Relaxed crystal structures

Pt7AuO16 (C2/m), relaxed in r2SCAN:
{"group": "I2/m", "cell": {"a": 9.092, "b": 6.365, "c": 9.004, "beta": 90.45}, "sites": [["Au", "2a", 0, 0, 0], ["Pt", "2b", 0, 0.5, 0], ["Pt", "2d", 0.5, 0, 0], ["Pt", "2c", 0, 0, 0.5], ["Pt", "4e", 0.25, 0.25, 0.25], ["Pt", "4f", 0.25, 0.25, 0.75], ["O", "4i", 0.134, 0, 0.1797], ["O", "4i", 0.6348, 0, 0.1761], ["O", "4i", 0.1291, 0, 0.6826], ["O", "4i", 0.6299, 0, 0.681], ["O", "8j", 0.8765, 0.2633, 0.0715], ["O", "8j", 0.3836, 0.2502, 0.0726]]}

Pt7AuO16 (C2/m), relaxed in HSE06:
{"group": "I2/m", "cell": {"a": 8.985, "b": 6.306, "c": 9.039, "beta": 90.53}, "sites": [["Au", "2a", 0, 0, 0], ["Pt", "2b", 0, 0.5, 0], ["Pt", "2d", 0.5, 0, 0], ["Pt", "2c", 0, 0, 0.5], ["Pt", "4e", 0.25, 0.25, 0.25], ["Pt", "4f", 0.25, 0.25, 0.75], ["O", "4i", 0.1376, 0, 0.1725], ["O", "4i", 0.6399, 0, 0.1701], ["O", "4i", 0.1325, 0, 0.6778], ["O", "4i", 0.6347, 0, 0.6756], ["O", "8j", 0.8805, 0.2619, 0.0759], ["O", "8j", 0.3887, 0.2503, 0.079]]}

HgPt7O16 (C2/m), relaxed in r2SCAN:
{"group": "I2/m", "cell": {"a": 9.129, "b": 6.401, "c": 9.083, "beta": 89.93}, "sites": [["Hg", "2a", 0, 0, 0], ["Pt", "2b", 0, 0.5, 0], ["Pt", "2d", 0.5, 0, 0], ["Pt", "2c", 0, 0, 0.5], ["Pt", "4e", 0.25, 0.25, 0.25], ["Pt", "4f", 0.25, 0.25, 0.75], ["O", "4i", 0.1392, 0, 0.1881], ["O", "4i", 0.6397, 0, 0.1705], ["O", "4i", 0.1273, 0, 0.6844], ["O", "4i", 0.6283, 0, 0.6811], ["O", "8j", 0.8728, 0.2764, 0.0745], ["O", "8j", 0.3838, 0.2497, 0.0726]]}

Pt7AuO16 (P-1), relaxed in r2SCAN:
{"group": "P-1", "cell": {"a": 5.54, "b": 5.513, "c": 11.043, "alpha": 109.46, "beta": 109.02, "gamma": 109.62}, "sites": [["Pt", "1h", 0.5, 0.5, 0.5], ["Pt", "2i", 0.0002, 0.7482, 0.8754], ["Pt", "2i", 0.0004, 0.7542, 0.3761], ["Pt", "2i", 0.4983, 0.9915, 0.747], ["Au", "1e", 0.5, 0.5, 0], ["O", "2i", 0.2335, 0.186, 0.0233], ["O", "2i", 0.2344, 0.6932, 0.2733], ["O", "2i", 0.2373, 0.6832, 0.7738], ["O", "2i", 0.2384, 0.1895, 0.5244], ["O", "2i", 0.2553, 0.1826, 0.77], ["O", "2i", 0.2623, 0.7169, 0.036], ["O", "2i", 0.2632, 0.7, 0.5282], ["O", "2i", 0.2657, 0.2115, 0.2817]]}

FePt7O16 (P-1), relaxed in r2SCAN:
{"group": "P-1", "cell": {"a": 5.461, "b": 5.555, "c": 11.104, "alpha": 111.15, "beta": 109.05, "gamma": 108.87}, "sites": [["Pt", "1h", 0.5, 0.5, 0.5], ["Pt", "2i", 0.002, 0.7545, 0.8778], ["Pt", "2i", -0.0021, 0.75, 0.3742], ["Pt", "2i", 0.5012, 0.0032, 0.7512], ["Fe", "1e", 0.5, 0.5, 0], ["O", "2i", 0.2148, 0.1933, 0.0117], ["O", "2i", 0.228, 0.6899, 0.2681], ["O", "2i", 0.2314, 0.6936, 0.7697], ["O", "2i", 0.2343, 0.191, 0.5207], ["O", "2i", 0.2841, 0.2288, 0.7819], ["O", "2i", 0.2815, 0.7204, 0.0277], ["O", "2i", 0.2688, 0.711, 0.5289], ["O", "2i", 0.2663, 0.2081, 0.2786]]}

CuPt7O16 (P-1), relaxed in r2SCAN:
{"group": "P-1", "cell": {"a": 5.454, "b": 5.539, "c": 11.066, "alpha": 111.06, "beta": 109.15, "gamma": 108.86}, "sites": [["Pt", "1h", 0.5, 0.5, 0.5], ["Pt", "2i", 0.0038, 0.755, 0.8792], ["Pt", "2i", -0.0042, 0.7494, 0.3728], ["Pt", "2i", 0.5015, 0.0045, 0.7521], ["Cu", "1e", 0.5, 0.5, 0], ["O", "2i", 0.2286, 0.1935, 0.0189], ["O", "2i", 0.2312, 0.6897, 0.2693], ["O", "2i", 0.234, 0.6944, 0.7717], ["O", "2i", 0.2362, 0.1905, 0.5217], ["O", "2i", 0.2709, 0.2136, 0.7817], ["O", "2i", 0.2678, 0.7085, 0.0282], ["O", "2i", 0.2671, 0.7099, 0.5289], ["O", "2i", 0.267, 0.2089, 0.278]]}

Pt7TeO16 (C2/m), relaxed in r2SCAN:
{"group": "C2/m", "cell": {"a": 12.915, "b": 6.396, "c": 9.125, "beta": 134.82}, "sites": [["Pt", "2a", 0, 0, 0], ["Pt", "2b", 0, 0.5, 0], ["Pt", "2c", 0, 0, 0.5], ["Pt", "4e", 0.25, 0.25, 0], ["Pt", "4f", 0.25, 0.25, 0.5], ["Te", "2d", 0, 0.5, 0.5], ["O", "4i", 0.1746, 0, 0.8099], ["O", "4i", 0.1788, 0, 0.3097], ["O", "4i", 0.3298, 0, 0.6904], ["O", "4i", 0.337, 0, 0.1882], ["O", "8j", 0.0733, 0.2491, 0.9564], ["O", "8j", 0.084, 0.2441, 0.4748]]}

AgPt7O16 (P-1), relaxed in r2SCAN:
{"group": "P-1", "cell": {"a": 5.537, "b": 5.53, "c": 11.054, "alpha": 109.79, "beta": 109.18, "gamma": 109.42}, "sites": [["Pt", "1h", 0.5, 0.5, 0.5], ["Pt", "2i", 0.0014, 0.7511, 0.8776], ["Pt", "2i", -0.0013, 0.7541, 0.375], ["Pt", "2i", 0.4992, 0.9922, 0.7477], ["Ag", "1e", 0.5, 0.5, 0], ["O", "2i", 0.232, 0.1835, 0.0245], ["O", "2i", 0.2315, 0.6938, 0.2716], ["O", "2i", 0.2349, 0.6843, 0.7728], ["O", "2i", 0.2372, 0.1903, 0.5234], ["O", "2i", 0.2554, 0.1824, 0.77], ["O", "2i", 0.257, 0.7178, 0.0361], ["O", "2i", 0.2649, 0.7025, 0.5273], ["O", "2i", 0.2676, 0.2134, 0.2811]]}

Pt7ThO16 (P-1), relaxed in r2SCAN:
{"group": "P-1", "cell": {"a": 5.652, "b": 5.62, "c": 11.212, "alpha": 110.09, "beta": 109.42, "gamma": 108.66}, "sites": [["Pt", "1h", 0.5, 0.5, 0.5], ["Pt", "2i", 0.9932, 0.7444, 0.8726], ["Pt", "2i", 0.0068, 0.7623, 0.3813], ["Pt", "2i", 0.4984, 0.9787, 0.7423], ["Th", "1e", 0.5, 0.5, 0], ["O", "2i", 0.2025, 0.1656, 0.0153], ["O", "2i", 0.2313, 0.7036, 0.2747], ["O", "2i", 0.2382, 0.6725, 0.7726], ["O", "2i", 0.2384, 0.1933, 0.524], ["O", "2i", 0.255, 0.1719, 0.758], ["O", "2i", 0.2566, 0.7383, 0.0395], ["O", "2i", 0.2608, 0.6931, 0.5262], ["O", "2i", 0.2633, 0.2145, 0.284]]}
